Relaxed structures: Fd-3m TiW(100) [bcc (100)] on R-3m CdCl2(0001)

3 cells of TiW(100) on 5 of CdCl2(0001), with [001] along [10-10]; the film is strained by +4.9% and +0.9% in the plane and −3.5% along its normal. The learned potential PET-MAD placed the film on the substrate, for up to three pairs of terminations. DFT then relaxed up to 6 Å on each side of the interface, with the rest of the substrate held and the rest of the film rigid, and the same atoms of each slab alone.

The interface (20 Cd, 40 Cl, 24 Ti and 24 W atoms), relaxed in r2SCAN+rVV10:
108
Lattice="0 6.6513 0 -9.6003 -3.3256 0 0 0 48" pbc="T T F"
Cl -7.683 -2.219 7.166
Cl -5.763 1.106 7.166
Cl -1.923 1.107 7.166
Cl -3.843 4.432 7.166
Cl -0.003 4.432 7.166
Cd -7.682 -0.001 8.61
Cd -3.842 -0.001 8.61
Cd -0.002 -0.001 8.61
Cd -5.762 3.325 8.61
Cd -1.922 3.325 8.61
Cl -5.763 -1.109 10.045
Cl -7.683 2.217 10.045
Cl -3.843 2.217 10.045
Cl -0.003 2.217 10.045
Cl -1.923 5.542 10.045
Cl -7.68 0 13.007
Cl -3.84 0 13.007
Cl 0 0 13.007
Cl -5.76 3.326 13.007
Cl -1.92 3.326 13.007
Cd -5.76 -1.109 14.447
Cd -7.68 2.217 14.447
Cd -3.84 2.217 14.447
Cd 0 2.217 14.447
Cd -1.92 5.543 14.447
Cl -7.68 -2.217 15.886
Cl -5.76 1.109 15.886
Cl -1.92 1.109 15.886
Cl -3.84 4.434 15.886
Cl 0 4.434 15.886
Cl -5.76 -1.109 18.799
Cl -7.68 2.217 18.799
Cl -3.84 2.217 18.799
Cl 0 2.217 18.799
Cl -1.92 5.543 18.799
Cd -7.68 -2.217 20.238
Cd -5.76 1.109 20.238
Cd -1.92 1.109 20.238
Cd -3.84 4.434 20.238
Cd 0 4.434 20.238
Cl -7.68 0 21.678
Cl -3.84 0 21.678
Cl 0 0 21.678
Cl -5.76 3.326 21.678
Cl -1.92 3.326 21.678
Cl -7.79 -2.197 24.448
Cl -5.49 1.526 24.552
Cl -3.393 4.506 24.618
Cl -9.341 0.797 24.84
Cl -2.129 0.984 25.068
Cd -9.587 3.151 25.393
Cd -5.792 3.605 25.945
Cd -4.857 -0.389 25.987
Cd -1.749 3.256 26.064
Cl -6.498 1.501 27.756
Cd -6.721 -1.302 27.996
Cl -9.578 -0.373 28.1
Cl -9.49 2.927 28.052
Cl -3.387 2.93 28.093
Cl -3.159 -0.358 28.163
Ti -9.322 -2.111 29.905
Ti -3.292 4.586 29.952
Ti -6.274 1.319 30.106
W -9.566 1.215 30.203
W -3.18 1.248 30.21
W -6.358 -2.127 30.562
Ti -1.536 -0.419 31.529
Ti -7.945 -0.404 31.591
W -1.534 2.897 31.565
W -4.721 -0.395 31.668
W -7.975 2.82 31.669
Ti -4.686 2.87 31.694
W -9.558 -2.104 33.143
Ti -9.567 1.213 33.1
Ti -3.105 1.218 33.103
Ti -6.341 -2.106 33.227
W -6.348 1.211 33.198
W -3.114 4.568 33.155
W -7.96 -0.436 34.715
Ti -4.719 -0.439 34.727
W -1.538 -0.437 34.687
Ti -7.968 2.884 34.722
W -4.72 2.878 34.726
Ti -1.539 2.881 34.684
Ti -9.541 -2.105 36.241
W -6.34 -2.104 36.24
W -9.54 1.221 36.24
Ti -6.34 1.221 36.241
W -3.139 1.221 36.24
Ti -3.14 4.547 36.241
Ti -7.942 -0.44 37.795
W -4.74 -0.443 37.764
Ti -1.541 -0.44 37.795
W -7.94 2.883 37.764
Ti -4.742 2.886 37.795
W -1.54 2.883 37.764
W -9.541 -2.104 39.34
W -6.341 1.221 39.34
W -3.141 4.547 39.34
Ti -6.342 -2.105 39.36
Ti -9.542 1.22 39.36
Ti -3.142 1.22 39.36
W -7.938 -0.438 40.628
W -1.538 -0.438 40.628
W -4.738 2.888 40.628
Ti -4.745 -0.445 40.845
Ti -7.945 2.881 40.845
Ti -1.545 2.881 40.845

The strained slab of Fd-3m TiW(100) [bcc (100)] alone (24 Ti and 24 W atoms), relaxed in r2SCAN+rVV10:
48
Lattice="0 6.6513 0 -9.6003 -3.3256 0 0 0 24" pbc="T T F"
Ti -9.517 -2.093 6.667
Ti -6.317 1.233 6.667
Ti -3.117 4.559 6.667
W -6.316 -2.092 6.905
W -9.517 1.234 6.905
W -3.116 1.234 6.905
Ti -7.917 -0.429 8.086
Ti -1.517 -0.429 8.086
Ti -4.717 2.896 8.086
W -4.716 -0.429 8.15
W -7.917 2.897 8.15
W -1.516 2.897 8.15
W -9.516 -2.092 9.691
Ti -6.316 -2.092 9.662
Ti -9.516 1.234 9.662
W -6.316 1.234 9.691
Ti -3.116 1.234 9.662
W -3.116 4.559 9.691
W -7.916 -0.429 11.227
Ti -4.716 -0.428 11.247
W -1.516 -0.429 11.227
Ti -7.916 2.897 11.247
W -4.716 2.897 11.227
Ti -1.516 2.897 11.247
Ti -9.517 -2.092 12.76
W -6.316 -2.092 12.759
W -9.516 1.234 12.759
Ti -6.317 1.234 12.76
W -3.116 1.234 12.759
Ti -3.116 4.559 12.76
Ti -7.918 -0.427 14.314
W -4.716 -0.43 14.283
Ti -1.518 -0.427 14.314
W -7.917 2.896 14.283
Ti -4.718 2.898 14.314
W -1.516 2.896 14.283
W -9.517 -2.092 15.86
Ti -6.318 -2.092 15.879
Ti -9.518 1.233 15.879
W -6.317 1.234 15.86
Ti -3.118 1.233 15.879
W -3.117 4.559 15.86
W -7.914 -0.425 17.147
W -1.514 -0.425 17.147
W -4.714 2.9 17.147
Ti -4.721 -0.432 17.364
Ti -7.921 2.894 17.364
Ti -1.521 2.894 17.364
